Relaxed structures from a DFT study of these cases:
- isopropoxodimethylaluminium adsorbed on a full inhibitor layer of butanethiol (bound by BuSH → C4H9S* + ½ H2; 5.7 per nm²) on bare Ru(0001)
- the reaction [C4H9S]* + AlMe2(OiPr) → Me* + [C4H9S]AlMe(OiPr) (AlMe2(OiPr) = isopropoxodimethylaluminium) at a full inhibitor layer of butanethiol (bound by BuSH → C4H9S* + ½ H2; 5.7 per nm²) on bare Ru(0001)
- the reaction AlMe2(OiPr) → AlMe(OiPr)* + Me* (AlMe2(OiPr) = isopropoxodimethylaluminium) at a full inhibitor layer of butanethiol (bound by BuSH → C4H9S* + ½ H2; 5.7 per nm²) on bare Ru(0001)
- isopropoxodimethylaluminium adsorbed on a full inhibitor layer of butanethiol (bound by BuSH → C4H9S* + ½ H2; 5.7 per nm²), less one molecule per cell, on bare Ru(0001)
- the reaction [C4H9S]* + AlMe2(OiPr) → Me* + [C4H9S]AlMe(OiPr)* (AlMe2(OiPr) = isopropoxodimethylaluminium) at a full inhibitor layer of butanethiol (bound by BuSH → C4H9S* + ½ H2; 5.7 per nm²), less one molecule per cell, on bare Ru(0001)
- the reaction AlMe2(OiPr) → AlMe(OiPr)* + Me* (AlMe2(OiPr) = isopropoxodimethylaluminium) at a full inhibitor layer of butanethiol (bound by BuSH → C4H9S* + ½ H2; 5.7 per nm²), less one molecule per cell, on bare Ru(0001)

They can include metastable forms and reference structures, such as a clean host or a free molecule. Learned potentials proposed many of the starting structures, and made any amorphous part.

A molecule (AlC8H19OS), relaxed in r2SCAN+rVV10:
30
AlC8H19OS
C -1.524 -2.401 0.96
C -2.778 -1.574 0.698
C -2.495 -0.232 0.021
C -1.979 -0.389 -1.4
S -1.668 1.224 -2.236
H -0.802 -1.83 1.548
H -1.76 -3.313 1.511
H -1.028 -2.696 0.034
H -3.285 -1.381 1.648
H -3.483 -2.15 0.088
H -3.403 0.377 0.002
H -1.754 0.32 0.607
H -2.717 -0.897 -2.024
H -1.058 -0.969 -1.422
Al 0.294 1.687 -1.431
C 1.28 3.294 -1.884
H 0.688 3.977 -2.495
H 2.189 3.057 -2.445
H 1.596 3.836 -0.99
C 2.621 -1.03 0.242
C 2.095 0.388 0.374
C 1.802 0.753 1.82
O 0.904 0.5 -0.387
H 3.547 -1.157 0.806
H 2.815 -1.271 -0.803
H 1.879 -1.734 0.625
H 2.852 1.085 -0.019
H 2.7 0.667 2.435
H 1.432 1.777 1.893
H 1.039 0.083 2.222

A slab (AlC37H85ORu100S8), relaxed in r2SCAN+rVV10 with the first 50 atoms held:
232
Lattice="13.485 0 0 -6.7425 11.6784 0 0 0 30" pbc="T T F"
Ru 0 1.557 6
Ru 2.697 1.557 6
Ru 5.394 1.557 6
Ru 8.091 1.557 6
Ru 10.788 1.557 6
Ru -1.349 3.893 6
Ru 1.348 3.893 6
Ru 4.045 3.893 6
Ru 6.742 3.893 6
Ru 9.439 3.893 6
Ru -2.697 6.229 6
Ru 0 6.229 6
Ru 2.697 6.229 6
Ru 5.394 6.229 6
Ru 8.091 6.229 6
Ru -4.046 8.564 6
Ru -1.349 8.564 6
Ru 1.348 8.564 6
Ru 4.045 8.564 6
Ru 6.742 8.564 6
Ru -5.394 10.9 6
Ru -2.697 10.9 6
Ru 0 10.9 6
Ru 2.697 10.9 6
Ru 5.394 10.9 6
Ru 1.348 0.779 8.126
Ru 4.045 0.779 8.126
Ru 6.742 0.779 8.126
Ru 9.439 0.779 8.126
Ru 12.136 0.779 8.126
Ru 0 3.114 8.126
Ru 2.697 3.114 8.126
Ru 5.394 3.114 8.126
Ru 8.091 3.114 8.126
Ru 10.788 3.114 8.126
Ru -1.349 5.45 8.126
Ru 1.348 5.45 8.126
Ru 4.045 5.45 8.126
Ru 6.742 5.45 8.126
Ru 9.439 5.45 8.126
Ru -2.697 7.786 8.126
Ru 0 7.786 8.126
Ru 2.697 7.786 8.126
Ru 5.394 7.786 8.126
Ru 8.091 7.786 8.126
Ru -4.046 10.121 8.126
Ru -1.349 10.121 8.126
Ru 1.348 10.121 8.126
Ru 4.045 10.121 8.126
Ru 6.742 10.121 8.126
Ru 5.388 1.559 10.238
Ru 8.091 1.554 10.245
Ru 10.789 1.559 10.233
Ru -1.358 3.89 10.243
Ru 6.738 3.9 10.248
Ru -2.706 6.241 10.228
Ru -0.006 6.224 10.231
Ru -4.047 8.569 10.235
Ru 4.052 8.563 10.233
Ru -2.701 10.905 10.235
Ru 0.003 10.907 10.249
Ru 2.704 10.904 10.235
Ru 0.006 1.545 10.256
Ru 2.685 1.562 10.256
Ru 1.359 3.884 10.253
Ru 4.042 3.89 10.258
Ru 9.445 3.895 10.254
Ru 2.697 6.23 10.264
Ru 5.4 6.235 10.251
Ru 8.093 6.231 10.252
Ru -1.355 8.558 10.255
Ru 1.356 8.556 10.252
Ru 6.744 8.565 10.261
Ru -5.388 10.907 10.251
Ru 5.396 10.901 10.262
Ru 12.183 0.746 12.35
Ru 1.352 0.776 12.301
Ru 4.028 0.767 12.316
Ru 6.782 0.781 12.317
Ru 9.454 0.767 12.304
Ru 0.009 3.116 12.317
Ru 5.407 3.103 12.319
Ru 10.788 3.098 12.324
Ru 8.086 3.158 12.311
Ru -1.353 5.447 12.291
Ru 4.042 5.421 12.325
Ru 9.426 5.424 12.32
Ru 1.324 5.471 12.307
Ru 6.742 5.466 12.281
Ru -2.692 7.762 12.323
Ru 0.003 7.799 12.32
Ru 2.702 7.771 12.328
Ru 5.431 7.767 12.341
Ru 8.069 7.788 12.333
Ru -4.039 10.138 12.31
Ru -1.339 10.116 12.308
Ru 1.346 10.135 12.316
Ru 4.049 10.122 12.315
Ru 6.762 10.161 12.288
Ru 2.696 3.14 12.366
S 5.365 1.509 14.039
S -4.069 8.606 14.049
S 4.062 8.573 14.011
S 0.013 9.322 14.049
S 10.74 1.536 14.077
S -0.183 4.618 14.068
S 3.547 4.306 14.323
S 8.65 4.37 14.275
H 7.042 6.169 14.789
H -4.357 11.362 14.927
H -5.898 10.574 15.081
H 2.294 6.203 15.21
C 7.362 5.244 15.287
H 8.739 1.574 15.364
H -2.002 3.999 15.428
H 6.5 4.578 15.364
C 9.74 1.215 15.615
H 3.646 1.851 15.622
C 2.558 5.215 15.597
C -4.944 10.723 15.602
H 5.128 10.663 15.589
H 9.71 0.125 15.686
C 4.631 1.391 15.731
C -1.045 4.455 15.683
H -1.847 6.434 15.73
C -4.243 9.39 15.733
H 1.639 4.65 15.75
C 4.02 8.849 15.833
H 4.498 0.32 15.911
C 0.036 9.109 15.877
H 3.016 9.237 16.032
H -0.124 0.877 16.093
H 1.383 1.766 16.078
H 0.797 8.352 16.082
H -0.942 8.692 16.132
H -3.221 9.491 16.115
H -0.319 11.196 16.092
H 6.072 9.328 16.227
H -0.459 3.754 16.287
H 4.118 7.863 16.291
C 5.095 9.82 16.29
C -1.224 5.793 16.368
H -4.792 8.68 16.36
H 1.328 10.734 16.415
H 8.847 6.21 16.496
H -0.252 6.291 16.463
H 5.545 3.128 16.581
C 7.986 5.543 16.64
C 0.29 10.431 16.578
C 0.787 1.063 16.671
H 10.396 2.937 16.703
H 4.32 5.76 16.705
H 6.462 1.65 16.833
C 5.447 2.063 16.813
C 10.285 1.863 16.868
C 3.35 5.285 16.888
C -5.192 11.446 16.915
H 11.281 1.471 17.097
H 8.39 4.611 17.058
H 3.574 4.266 17.226
H 6.584 7.073 17.213
H -4.243 11.66 17.419
H 0.509 1.547 17.609
C 7.012 6.155 17.636
H -5.752 10.802 17.604
H -2.818 5.127 17.651
C -1.852 5.634 17.75
H 2.514 7.086 17.715
C 4.846 10.33 17.71
H 3.882 10.849 17.73
H 6.172 5.467 17.777
H 8.42 2.201 17.87
H -2.691 7.632 17.884
C 2.607 6.03 17.993
H 5.601 11.084 17.955
H 9.072 0.599 18.14
C 9.351 1.656 18.059
H 3.779 2.307 18.149
H 1.582 5.649 18.067
C -0.016 10.391 18.074
C 4.795 1.888 18.183
H -1.05 10.056 18.221
H 4.668 0.82 18.386
H -1.22 4.978 18.359
C -2.044 6.965 18.462
H 0.912 8.471 18.521
H 0.033 11.412 18.468
H -1.087 7.474 18.601
H 4.052 8.517 18.609
H 1.23 3.496 18.704
H 5.8 8.688 18.752
C 4.856 9.237 18.769
H 1.964 9.86 18.778
H 8.466 7.185 18.877
C 0.934 9.506 18.871
C 7.666 6.446 18.979
H 5.715 3.614 19.126
H -3.45 10.222 19.168
C 5.599 2.54 19.301
H 10.271 3.173 19.306
C 3.301 5.902 19.343
H 4.331 6.263 19.292
H 6.6 2.107 19.361
C 9.974 2.122 19.368
H 8.11 5.538 19.397
H -2.498 6.833 19.446
H -0.202 2.828 19.466
H 10.869 1.538 19.597
C 0.784 3.254 19.674
H 3.335 4.856 19.66
H 6.95 6.832 19.708
H 4.732 9.653 19.771
H 0.678 9.499 19.932
H 7.686 9.561 19.884
H 2.786 6.47 20.122
H 9.282 2.016 20.206
H 0.639 4.202 20.201
C -3.22 10.439 20.215
H -2.457 11.221 20.246
O 1.732 0.369 20.318
H 5.125 2.412 20.277
Al 1.892 2.019 20.691
H -2.805 9.537 20.671
C -5.542 9.801 20.918
C -4.48 10.886 20.937
H 8.3 8.892 21.406
H 7.037 10.137 21.424
H 3.513 3.523 22.001
H -4.221 11.111 21.984
C 3.033 2.557 22.178
H 3.817 1.831 22.407
H 2.435 2.674 23.089

A slab (C32H72Ru100S8), relaxed in r2SCAN+rVV10 with the first 50 atoms held:
212
Lattice="13.485 0 0 -6.7425 11.6784 0 0 0 27.5" pbc="T T F"
Ru 0 1.557 6
Ru 2.697 1.557 6
Ru 5.394 1.557 6
Ru 8.091 1.557 6
Ru 10.788 1.557 6
Ru -1.349 3.893 6
Ru 1.348 3.893 6
Ru 4.045 3.893 6
Ru 6.742 3.893 6
Ru 9.439 3.893 6
Ru -2.697 6.229 6
Ru 0 6.229 6
Ru 2.697 6.229 6
Ru 5.394 6.229 6
Ru 8.091 6.229 6
Ru -4.046 8.564 6
Ru -1.349 8.564 6
Ru 1.348 8.564 6
Ru 4.045 8.564 6
Ru 6.742 8.564 6
Ru -5.394 10.9 6
Ru -2.697 10.9 6
Ru 0 10.9 6
Ru 2.697 10.9 6
Ru 5.394 10.9 6
Ru 1.348 0.779 8.126
Ru 4.045 0.779 8.126
Ru 6.742 0.779 8.126
Ru 9.439 0.779 8.126
Ru 12.136 0.779 8.126
Ru 0 3.114 8.126
Ru 2.697 3.114 8.126
Ru 5.394 3.114 8.126
Ru 8.091 3.114 8.126
Ru 10.788 3.114 8.126
Ru -1.349 5.45 8.126
Ru 1.348 5.45 8.126
Ru 4.045 5.45 8.126
Ru 6.742 5.45 8.126
Ru 9.439 5.45 8.126
Ru -2.697 7.786 8.126
Ru 0 7.786 8.126
Ru 2.697 7.786 8.126
Ru 5.394 7.786 8.126
Ru 8.091 7.786 8.126
Ru -4.046 10.121 8.126
Ru -1.349 10.121 8.126
Ru 1.348 10.121 8.126
Ru 4.045 10.121 8.126
Ru 6.742 10.121 8.126
Ru 5.387 1.558 10.238
Ru 8.093 1.554 10.244
Ru 10.789 1.559 10.233
Ru -1.359 3.891 10.243
Ru 6.738 3.9 10.248
Ru -2.706 6.242 10.23
Ru -0.006 6.224 10.231
Ru 5.399 6.234 10.249
Ru -4.046 8.57 10.235
Ru 4.052 8.563 10.233
Ru -2.7 10.906 10.237
Ru 0.004 10.907 10.249
Ru 2.704 10.904 10.235
Ru 0.006 1.545 10.256
Ru 2.685 1.561 10.256
Ru 1.359 3.884 10.253
Ru 4.042 3.89 10.258
Ru 9.445 3.895 10.254
Ru 2.697 6.229 10.264
Ru 8.093 6.231 10.253
Ru -1.357 8.558 10.256
Ru 1.355 8.557 10.252
Ru 6.744 8.565 10.26
Ru -5.389 10.908 10.25
Ru 5.395 10.901 10.263
Ru 1.351 0.776 12.302
Ru 4.029 0.768 12.319
Ru 6.784 0.78 12.316
Ru 9.454 0.766 12.306
Ru 0.01 3.116 12.316
Ru 5.409 3.102 12.318
Ru 10.788 3.099 12.324
Ru 8.087 3.159 12.312
Ru -1.353 5.449 12.29
Ru 4.042 5.419 12.325
Ru 9.426 5.426 12.321
Ru 1.325 5.47 12.307
Ru 6.743 5.467 12.281
Ru -2.696 7.765 12.328
Ru 0.001 7.798 12.321
Ru 2.699 7.768 12.327
Ru 5.431 7.765 12.339
Ru 8.069 7.79 12.334
Ru -4.042 10.141 12.311
Ru -1.34 10.117 12.308
Ru 1.345 10.133 12.317
Ru 4.048 10.12 12.317
Ru 6.762 10.161 12.287
Ru 12.185 0.746 12.352
Ru 2.698 3.138 12.365
S 5.381 1.503 14.034
S 4.065 8.56 14.008
S 0.014 9.324 14.049
S 10.745 1.534 14.073
S -0.174 4.624 14.061
S -4.082 8.625 14.057
S 3.56 4.288 14.318
S 8.649 4.371 14.277
H 7.056 6.184 14.777
H -4.27 11.395 14.979
H -5.847 10.684 15.133
H 2.308 6.175 15.222
H 6.488 4.599 15.344
C 7.359 5.255 15.278
H 8.762 1.473 15.386
H -1.977 4.006 15.438
H 5.151 10.655 15.512
C 9.79 1.199 15.636
C 2.569 5.182 15.598
C -4.881 10.773 15.646
H 9.845 0.114 15.749
H 3.718 1.839 15.672
C -1.022 4.471 15.683
H 1.648 4.615 15.74
H -1.815 6.451 15.703
C -4.243 9.404 15.749
C 4.709 1.385 15.75
C 4.091 8.826 15.83
H 4.589 0.314 15.935
C 0.089 9.112 15.876
H 1.562 1.803 16.136
H 0.841 8.339 16.055
H 3.089 9.194 16.074
H 6.147 9.354 16.136
H -3.221 9.454 16.139
H -0.208 11.208 16.106
H -0.888 8.714 16.162
C 5.162 9.825 16.23
H 0.008 1.011 16.27
H -0.428 3.778 16.289
H 4.228 7.843 16.285
C -1.206 5.813 16.356
H -4.825 8.708 16.361
H 1.436 10.702 16.376
H 8.843 6.199 16.502
H -0.233 6.307 16.465
H 5.625 3.133 16.57
C 7.97 5.547 16.638
C 0.396 10.425 16.57
H 10.279 3.012 16.65
H 4.32 5.723 16.719
C 0.968 1.145 16.778
H 6.571 1.669 16.79
C 5.55 2.067 16.806
C 10.296 1.939 16.855
C 3.355 5.236 16.893
C -5.078 11.48 16.981
H 11.337 1.668 17.063
H 8.35 4.61 17.067
H 3.585 4.214 17.218
H 6.587 7.105 17.184
H -4.108 11.63 17.471
H -2.823 5.153 17.606
C 6.992 6.182 17.617
C 4.956 10.358 17.648
H 0.789 1.66 17.727
H 6.139 5.509 17.748
C -1.864 5.666 17.725
H 2.473 7.013 17.714
H -5.666 10.847 17.656
H 3.937 10.752 17.723
H -2.725 7.652 17.808
H 5.619 11.213 17.807
H 8.407 2.006 17.861
C 2.599 5.963 18
C 9.427 1.672 18.081
H 1.587 5.547 18.082
C 0.138 10.39 18.076
C 4.939 1.887 18.195
H 3.903 2.245 18.178
H 9.359 0.594 18.267
H -0.91 10.12 18.254
H 4.884 0.819 18.43
H -1.246 5.019 18.359
C -2.084 7.005 18.414
H 0.913 8.403 18.511
H 0.265 11.403 18.471
H -1.137 7.527 18.568
H 4.536 8.455 18.616
H 6.22 8.967 18.719
C 5.187 9.324 18.739
H 2.103 9.69 18.674
C 1.051 9.436 18.835
H 8.434 7.2 18.878
C 7.628 6.468 18.97
H 5.783 3.685 19.069
H 9.969 3.462 19.176
C 9.943 2.38 19.326
C 5.718 2.615 19.283
C 3.303 5.869 19.348
H 4.327 6.246 19.285
H 6.739 2.233 19.36
H 8.059 5.555 19.393
H -2.561 6.883 19.389
H 10.96 2.056 19.565
H 3.358 4.831 19.684
H 6.903 6.856 19.687
H 4.997 9.74 19.731
H 0.859 9.473 19.909
H 2.783 6.445 20.117
H 9.314 2.178 20.195
H 5.245 2.499 20.26

A slab (C32H72Ru100S8), relaxed in r2SCAN+rVV10 with the first 50 atoms held:
212
Lattice="13.485 0 0 -6.7425 11.6784 0 0 0 27.5" pbc="T T F"
Ru 0 1.557 6
Ru 2.697 1.557 6
Ru 5.394 1.557 6
Ru 8.091 1.557 6
Ru 10.788 1.557 6
Ru -1.349 3.893 6
Ru 1.348 3.893 6
Ru 4.045 3.893 6
Ru 6.742 3.893 6
Ru 9.439 3.893 6
Ru -2.697 6.229 6
Ru 0 6.229 6
Ru 2.697 6.229 6
Ru 5.394 6.229 6
Ru 8.091 6.229 6
Ru -4.046 8.564 6
Ru -1.349 8.564 6
Ru 1.348 8.564 6
Ru 4.045 8.564 6
Ru 6.742 8.564 6
Ru -5.394 10.9 6
Ru -2.697 10.9 6
Ru 0 10.9 6
Ru 2.697 10.9 6
Ru 5.394 10.9 6
Ru 1.348 0.779 8.126
Ru 4.045 0.779 8.126
Ru 6.742 0.779 8.126
Ru 9.439 0.779 8.126
Ru 12.136 0.779 8.126
Ru 0 3.114 8.126
Ru 2.697 3.114 8.126
Ru 5.394 3.114 8.126
Ru 8.091 3.114 8.126
Ru 10.788 3.114 8.126
Ru -1.349 5.45 8.126
Ru 1.348 5.45 8.126
Ru 4.045 5.45 8.126
Ru 6.742 5.45 8.126
Ru 9.439 5.45 8.126
Ru -2.697 7.786 8.126
Ru 0 7.786 8.126
Ru 2.697 7.786 8.126
Ru 5.394 7.786 8.126
Ru 8.091 7.786 8.126
Ru -4.046 10.121 8.126
Ru -1.349 10.121 8.126
Ru 1.348 10.121 8.126
Ru 4.045 10.121 8.126
Ru 6.742 10.121 8.126
Ru 8.099 1.55 10.231
Ru 5.389 1.551 10.24
Ru 10.793 1.556 10.232
Ru -2.696 6.238 10.243
Ru -0.006 6.223 10.237
Ru 5.398 6.237 10.242
Ru 8.084 6.231 10.245
Ru -4.044 8.571 10.234
Ru -1.349 8.555 10.247
Ru 4.05 8.562 10.229
Ru 0.006 10.904 10.244
Ru 0.012 1.553 10.253
Ru 2.681 1.56 10.254
Ru -1.353 3.889 10.259
Ru 1.357 3.886 10.255
Ru 4.044 3.889 10.26
Ru 6.734 3.898 10.254
Ru 9.454 3.891 10.256
Ru 2.694 6.228 10.261
Ru 1.352 8.552 10.252
Ru 6.741 8.565 10.251
Ru -5.389 10.909 10.263
Ru -2.705 10.907 10.258
Ru 2.704 10.904 10.253
Ru 5.403 10.904 10.254
Ru 12.189 0.748 12.344
Ru 1.345 0.784 12.31
Ru 4.029 0.773 12.325
Ru 6.78 0.768 12.301
Ru 9.424 0.757 12.314
Ru 0.012 3.149 12.332
Ru 5.405 3.102 12.311
Ru 8.073 3.13 12.294
Ru 10.794 3.109 12.323
Ru -1.355 5.444 12.322
Ru 4.047 5.426 12.318
Ru 6.789 5.443 12.312
Ru 1.347 5.473 12.3
Ru 9.431 5.455 12.313
Ru -2.69 7.77 12.322
Ru 0.002 7.821 12.315
Ru 2.701 7.768 12.322
Ru 5.439 7.761 12.332
Ru 8.084 7.799 12.313
Ru -1.339 10.1 12.302
Ru 1.356 10.113 12.318
Ru 4.061 10.115 12.312
Ru -4.058 10.174 12.347
Ru 6.759 10.164 12.292
Ru 2.692 3.139 12.358
S 5.439 1.397 14.035
S 10.78 1.458 14.006
S -4.067 8.555 14.022
S 4.044 8.554 14.004
S 8.137 4.613 14.139
S -0.033 9.333 14.117
S -0.248 4.611 14.161
S 3.577 4.265 14.291
H -2.093 3.654 15.347
H 2.181 6.025 15.25
H 6.783 6.154 15.396
H 6.169 4.5 15.495
C 2.604 5.093 15.633
C 7.069 5.115 15.58
H 0.395 7.471 15.578
H -1.288 8.009 15.64
H -2.01 11.432 15.585
H 3.815 11.467 15.646
C 5.277 0.691 15.73
C 10.6 0.874 15.745
H 8.504 1.31 15.735
C -1.094 3.949 15.673
C -0.249 8.348 15.677
H 8.012 7.95 15.849
C -4.395 8.108 15.78
C 3.769 8.767 15.807
H -0.528 3.051 15.937
H 1.778 4.418 15.869
H -3.891 7.145 15.899
H 3.035 9.576 15.872
H 5.606 9.86 16.05
H 6.292 0.464 16.066
H 3.649 2.01 16.177
H 3.297 7.85 16.16
H 11.517 1.148 16.276
C 9.363 1.446 16.404
H 9.492 2.527 16.52
H -1.753 5.798 16.544
H 4.321 5.974 16.59
H 5.679 8.188 16.584
C 5.039 9.079 16.572
H -2.881 9.397 16.621
C 4.556 1.638 16.665
H -4.514 10.042 16.7
H 5.188 2.516 16.848
C -1.146 4.93 16.826
C 3.488 5.31 16.85
C -3.927 9.123 16.802
C 7.782 4.934 16.907
H 8.75 5.449 16.885
C 0.067 9.155 16.919
H 1.125 9.438 16.904
H -0.501 10.091 16.915
H -0.142 5.309 17.044
H 7.998 3.874 17.06
H 3.941 4.357 17.141
H 2.093 11.421 17.6
H 3.47 0.167 17.775
C 9.092 0.796 17.759
H 2.275 6.845 17.75
H 7.076 1.585 17.94
H 10.723 3.971 17.882
H 6.647 6.492 17.854
H 4.179 10.476 17.946
C 4.19 0.964 17.982
C 2.712 5.88 18.034
C 4.72 9.528 17.996
C -1.724 4.266 18.077
H 6.022 4.886 18.14
C 6.951 5.461 18.073
H 0.237 7.407 18.168
C -0.234 8.393 18.205
C -4.081 8.533 18.202
H -1.173 3.338 18.272
H 1.863 5.221 18.255
H -3.446 7.642 18.271
H -1.311 8.206 18.267
H 8.378 8.172 18.319
H 5.073 0.473 18.408
H 10.01 0.802 18.358
H 6.691 10.34 18.384
C 7.982 1.481 18.543
H 4.031 8.811 18.459
H 2.737 2.456 18.587
H 8.289 2.482 18.847
C 5.957 9.688 18.866
C 3.61 1.939 18.996
H 6.438 8.723 19.046
H 4.428 6.687 19.092
H -2.218 6.085 19.157
H -2.723 9.866 19.249
H 4.348 2.701 19.265
C -1.664 5.157 19.311
C 3.561 6.051 19.287
C -3.746 9.493 19.334
H -4.414 10.358 19.325
H 7.723 0.922 19.445
C 7.681 5.418 19.408
H 8.617 5.978 19.363
C 0.239 9.145 19.44
H 1.325 9.282 19.419
H -0.632 5.428 19.548
H -0.214 10.14 19.492
H 3.935 5.087 19.64
H 7.925 4.393 19.695
H 5.712 10.12 19.839
H 3.302 1.434 19.914
H 2.988 6.505 20.098
H -2.089 4.659 20.185
H 7.072 5.846 20.208
H -3.846 9.005 20.306
H -0.015 8.614 20.36

A slab (AlC37H85ORu100S8), relaxed in r2SCAN+rVV10 with the first 50 atoms held:
232
Lattice="13.485 0 0 -6.7425 11.6784 0 0 0 30" pbc="T T F"
Ru 0 1.557 6
Ru 2.697 1.557 6
Ru 5.394 1.557 6
Ru 8.091 1.557 6
Ru 10.788 1.557 6
Ru -1.349 3.893 6
Ru 1.348 3.893 6
Ru 4.045 3.893 6
Ru 6.742 3.893 6
Ru 9.439 3.893 6
Ru -2.697 6.229 6
Ru 0 6.229 6
Ru 2.697 6.229 6
Ru 5.394 6.229 6
Ru 8.091 6.229 6
Ru -4.046 8.564 6
Ru -1.349 8.564 6
Ru 1.348 8.564 6
Ru 4.045 8.564 6
Ru 6.742 8.564 6
Ru -5.394 10.9 6
Ru -2.697 10.9 6
Ru 0 10.9 6
Ru 2.697 10.9 6
Ru 5.394 10.9 6
Ru 1.348 0.779 8.126
Ru 4.045 0.779 8.126
Ru 6.742 0.779 8.126
Ru 9.439 0.779 8.126
Ru 12.136 0.779 8.126
Ru 0 3.114 8.126
Ru 2.697 3.114 8.126
Ru 5.394 3.114 8.126
Ru 8.091 3.114 8.126
Ru 10.788 3.114 8.126
Ru -1.349 5.45 8.126
Ru 1.348 5.45 8.126
Ru 4.045 5.45 8.126
Ru 6.742 5.45 8.126
Ru 9.439 5.45 8.126
Ru -2.697 7.786 8.126
Ru 0 7.786 8.126
Ru 2.697 7.786 8.126
Ru 5.394 7.786 8.126
Ru 8.091 7.786 8.126
Ru -4.046 10.121 8.126
Ru -1.349 10.121 8.126
Ru 1.348 10.121 8.126
Ru 4.045 10.121 8.126
Ru 6.742 10.121 8.126
Ru 5.396 1.553 10.231
Ru 8.093 1.556 10.213
Ru 10.796 1.563 10.231
Ru 6.735 3.9 10.249
Ru -2.698 6.234 10.235
Ru -0.004 6.218 10.228
Ru 2.691 6.224 10.25
Ru 5.394 6.237 10.238
Ru 8.081 6.233 10.241
Ru -4.044 8.567 10.233
Ru -1.342 8.557 10.236
Ru 1.349 8.552 10.244
Ru 4.046 8.564 10.226
Ru -2.697 10.902 10.24
Ru 0.007 10.901 10.241
Ru 2.701 10.895 10.244
Ru 0.008 1.556 10.29
Ru 2.686 1.568 10.251
Ru -1.352 3.882 10.268
Ru 1.344 3.874 10.261
Ru 4.041 3.895 10.261
Ru 9.452 3.89 10.256
Ru 6.737 8.577 10.257
Ru -5.4 10.905 10.262
Ru 5.408 10.91 10.265
Ru 4.085 0.786 12.284
Ru 6.787 0.775 12.29
Ru 9.415 0.774 12.265
Ru 5.407 3.112 12.303
Ru 8.07 3.134 12.293
Ru 10.78 3.115 12.324
Ru 2.69 3.162 12.337
Ru 4.044 5.433 12.317
Ru 6.781 5.444 12.303
Ru -1.353 5.457 12.301
Ru 1.348 5.479 12.281
Ru 9.422 5.462 12.304
Ru -2.677 7.76 12.305
Ru 0.005 7.804 12.309
Ru 2.692 7.761 12.306
Ru 5.415 7.764 12.315
Ru 8.101 7.799 12.304
Ru -4.035 10.12 12.297
Ru -1.33 10.102 12.3
Ru 1.354 10.12 12.314
Ru 4.049 10.098 12.307
Ru 1.439 0.767 12.387
Ru 12.102 0.752 12.4
Ru 6.746 10.13 12.361
Ru -0.029 3.194 12.457
S 5.485 1.444 14.038
S -4.004 8.494 14.037
S 3.981 8.525 14.031
S 10.613 1.402 14.075
S 8.095 4.622 14.141
S -0.03 9.281 14.095
H 2.928 0.195 14.309
Al 0.102 1.447 14.346
S 3.484 4.302 14.295
S -0.533 4.644 14.285
C 6.721 10.004 14.499
C 2.072 0.789 14.639
H 6.527 8.971 14.781
H -5.798 10.29 14.896
H 5.94 10.637 14.928
H 2.472 1.722 15.045
H 10.7 4.401 15.168
H 2.038 6.05 15.202
H 6.605 6.1 15.341
H 2.681 11.408 15.266
H 1.655 0.184 15.449
H 6.081 4.418 15.426
C 6.944 5.079 15.54
C 10.068 0.533 15.624
C -1.792 4.261 15.6
C 2.415 5.096 15.58
H 1.555 4.439 15.715
H 0.02 7.504 15.713
H -1.929 11.569 15.717
C 5.48 0.758 15.755
H -1.645 3.209 15.84
H 8.089 7.672 15.793
C -4.351 7.989 15.788
C -0.319 8.539 15.785
C 3.517 8.631 15.819
H 6.5 0.408 15.929
H -1.408 8.532 15.879
H 2.874 9.509 15.864
O -0.388 1.476 16.012
H -3.718 7.113 15.951
H 2.903 7.749 16.003
H 10.978 0.129 16.07
H 8.452 1.87 16.055
H 4.109 2.241 16.469
H 5.329 9.544 16.549
H 0.617 10.327 16.49
C 9.344 1.477 16.559
H -4.746 9.939 16.586
H 4.044 5.912 16.737
H -1.939 6.126 16.686
C 5.042 1.771 16.792
H 9.984 2.337 16.77
H 5.259 7.812 16.771
C 4.656 8.726 16.815
C -4.117 9.074 16.817
H -3.081 9.425 16.776
H 5.785 2.575 16.854
C 7.624 4.944 16.887
C -1.583 5.103 16.85
C 3.192 5.236 16.877
H 8.521 5.57 16.908
C 0.363 9.342 16.889
H 7.965 3.914 17.025
H 0.932 0.324 17.109
H 1.768 2.646 17.126
H 3.625 4.266 17.143
H -0.513 5.186 17.073
H 1.313 8.872 17.15
C 0.212 1.15 17.242
H 1.514 11.663 17.676
C 0.968 2.342 17.803
H 10.11 4.411 17.824
H 6.323 6.36 17.832
H 1.928 6.723 17.786
H 5.396 11.455 17.83
C 8.964 0.795 17.872
H 0.283 3.184 17.928
H -1.402 10.009 17.917
C -2.303 4.454 18.035
H 5.826 4.701 18.05
C 6.705 5.353 18.034
C 2.315 5.726 18.026
H 4.049 0.375 18.078
H -1.97 3.413 18.089
H 1.435 5.081 18.104
C 12.639 0.663 18.219
C 4.848 1.123 18.159
H -1.267 7.509 18.209
H 8.008 8.188 18.218
C -4.451 8.574 18.219
C 4.131 8.949 18.233
C -0.459 9.511 18.16
H 9.854 0.322 18.297
H 3.635 9.925 18.273
H 5.754 0.575 18.435
H 11.887 1.437 18.384
H 7.482 2.248 18.502
H -3.804 7.724 18.465
H 3.357 8.213 18.466
H 1.407 2.107 18.776
H 0.077 10.188 18.836
C 8.376 1.757 18.892
C -0.734 8.196 18.866
H 3.608 2.685 18.992
H -4.949 10.514 19.045
H 9.097 2.538 19.146
H 6.035 9.587 19.058
H 13.088 0.409 19.182
H 0.197 7.705 19.162
C 4.505 2.122 19.253
H 3.988 6.287 19.297
H 5.676 7.886 19.329
C 5.231 8.883 19.284
C -4.315 9.655 19.283
H 5.315 2.84 19.403
C -2.076 5.111 19.388
C 7.39 5.337 19.394
C 3.042 5.746 19.365
H 8.259 5.998 19.403
H -2.519 6.107 19.436
H -3.286 10.015 19.351
H -1.01 5.215 19.606
H 7.737 4.335 19.653
H 3.274 4.732 19.696
H 8.096 1.245 19.816
H -1.341 8.334 19.764
H 2.441 6.22 20.144
H 4.321 1.622 20.207
H -2.525 4.515 20.185
H 6.711 5.667 20.185
H 4.849 9.12 20.28
H -4.607 9.287 20.268
